Relaxed surfaces of AlGaIr2 (P4/mmm)

Miller indices refer to the conventional cell with roughly a = 3.0 Å, c = 6.0 Å. A slab's termination, or an adsorbate's site, needn't be the most stable one. Unless it was free, the lattice is the bulk crystal's, which may come from another functional.

A (001) slab (6 Al, 6 Ga and 12 Ir atoms), relaxed in PBEsol:
24
Lattice="4.2488 0 0 0 4.2488 0 0 0 32.3428" pbc="T T F"
Ga 0 0 7.371
Ir 2.124 0 8.722
Ir 0 2.124 8.722
Al 2.124 2.124 10.019
Al 0 0 10.159
Ir 2.124 0 11.696
Ir 0 2.124 11.696
Ga 2.124 2.124 13.139
Ga 0 0 13.159
Ir 2.124 0 14.691
Ir 0 2.124 14.691
Al 0 0 16.174
Al 2.124 2.124 16.169
Ir 2.124 0 17.652
Ir 0 2.124 17.652
Ga 0 0 19.204
Ga 2.124 2.124 19.184
Ir 2.124 0 20.646
Ir 0 2.124 20.646
Al 2.124 2.124 22.183
Al 0 0 22.324
Ir 2.124 0 23.62
Ir 0 2.124 23.62
Ga 2.124 2.124 24.972

A (001) slab (3 Al, 3 Ga and 6 Ir atoms), relaxed in PBEsol with the first 6 atoms held:
12
Lattice="3.0044 0 0 0 3.0044 0 0 0 30.8281" pbc="T T F"
Ga 0 0 11.653
Ir 1.502 1.502 13.168
Al 0 0 14.657
Ir 1.502 1.502 16.146
Ga 0 0 17.66
Ir 1.502 1.502 19.175
Ir 1.502 1.502 7.331
Al 0 0 8.581
Ir 1.502 1.502 10.212
Al 0 0 20.724
Ir 1.502 1.502 22.183
Ga 0 0 23.824

A (110) slab (7 Al, 7 Ga and 14 Ir atoms), relaxed in PBEsol:
28
Lattice="4.2488 0 0 0 6.0076 0 0 0 27.0665" pbc="T T F"
Ga 0 3.004 6.86
Al 0 0 7.095
Ir 2.124 1.51 7.279
Ir 2.124 4.498 7.279
Al 2.124 0 9.261
Ga 2.124 3.004 9.257
Ir 0 1.493 9.361
Ir 0 4.515 9.361
Al 0 0 11.395
Ir 2.124 1.491 11.438
Ga 0 3.004 11.401
Ir 2.124 4.516 11.438
Al 2.124 0 13.533
Ir 0 1.489 13.533
Ga 2.124 3.004 13.533
Ir 0 4.518 13.533
Ir 2.124 1.491 15.628
Ir 2.124 4.516 15.628
Al 0 0 15.671
Ga 0 3.004 15.666
Ir 0 1.493 17.706
Ir 0 4.515 17.706
Al 2.124 0 17.805
Ga 2.124 3.004 17.809
Ir 2.124 1.51 19.788
Ir 2.124 4.498 19.788
Al 0 0 19.971
Ga 0 3.004 20.207

A (102) slab (7 Al, 7 Ga and 14 Ir atoms), relaxed in PBEsol:
28
Lattice="3.0044 0 0 0 8.4968 0 0 0 27.0833" pbc="T T F"
Ga 0 2.128 6.908
Al 0 6.361 7.072
Ir 1.502 0.012 7.29
Ir 1.502 4.229 7.286
Ga 0 0.02 9.273
Al 0 4.231 9.266
Ir 1.502 2.133 9.39
Ir 1.502 6.362 9.353
Al 0 2.123 11.408
Ir 1.502 4.245 11.445
Ga 0 6.374 11.407
Ir 1.502 0.002 11.452
Ir 1.502 2.115 13.534
Ga 0 4.247 13.542
Ir 1.502 6.379 13.549
Al 0 8.495 13.542
Ir 1.502 4.249 15.639
Ir 1.502 8.491 15.632
Ga 0 2.12 15.676
Al 0 6.37 15.675
Ir 1.502 2.131 17.73
Ir 1.502 6.36 17.693
Al 0 4.262 17.817
Ga 0 8.474 17.811
Ir 1.502 4.264 19.798
Ir 1.502 8.481 19.793
Al 0 2.132 20.012
Ga 0 6.366 20.175

A (103) slab (14 Al, 14 Ga and 28 Ir atoms), relaxed in PBEsol:
56
Lattice="6.0087 0 0 0 10.8318 0 0 0 25.9841" pbc="T T F"
Ga 0 1.958 7.277
Ir 1.57 3.833 7.777
Ir 4.439 3.833 7.777
Al 0 5.816 7.919
Al 3.004 5.935 7.926
Ga 3.004 9.946 8.547
Ir 1.475 7.876 8.555
Ir 4.534 7.876 8.555
Ga 0 9.948 8.567
Ir 1.507 1.111 9.21
Ir 4.502 1.111 9.21
Al 3.004 3.199 9.657
Al 0 3.3 9.666
Ir 1.505 5.377 10.16
Ir 4.503 5.377 10.16
Ga 0 7.482 10.533
Ga 3.004 7.5 10.505
Ir 1.503 9.577 10.967
Ir 4.506 9.577 10.967
Al 0 0.795 11.234
Al 3.004 0.787 11.276
Ir 1.5 2.872 11.744
Ir 4.509 2.872 11.744
Ga 0 4.993 12.168
Ga 3.004 4.985 12.16
Ir 1.511 7.077 12.605
Ir 4.498 7.077 12.605
Al 0 9.161 12.99
Al 3.004 9.167 12.994
Ir 1.494 0.419 13.379
Ir 4.515 0.419 13.379
Ga 0 2.511 13.824
Ga 3.004 2.503 13.817
Ir 1.505 4.624 14.24
Ir 4.504 4.624 14.24
Al 0 6.709 14.709
Al 3.004 6.701 14.751
Ir 1.501 8.75 15.018
Ir 4.507 8.75 15.018
Ga 3.004 0.014 15.452
Ga 0 10.827 15.48
Ir 1.499 2.119 15.824
Ir 4.51 2.119 15.824
Al 3.004 4.196 16.318
Al 0 4.297 16.327
Ir 1.498 6.385 16.774
Ir 4.511 6.385 16.774
Ga 0 8.382 17.437
Ga 3.004 8.38 17.417
Ir 1.53 10.452 17.429
Ir 4.479 10.452 17.429
Al 0 1.561 18.058
Al 3.004 1.68 18.065
Ir 1.434 3.663 18.207
Ir 4.575 3.663 18.207
Ga 3.004 5.538 18.707
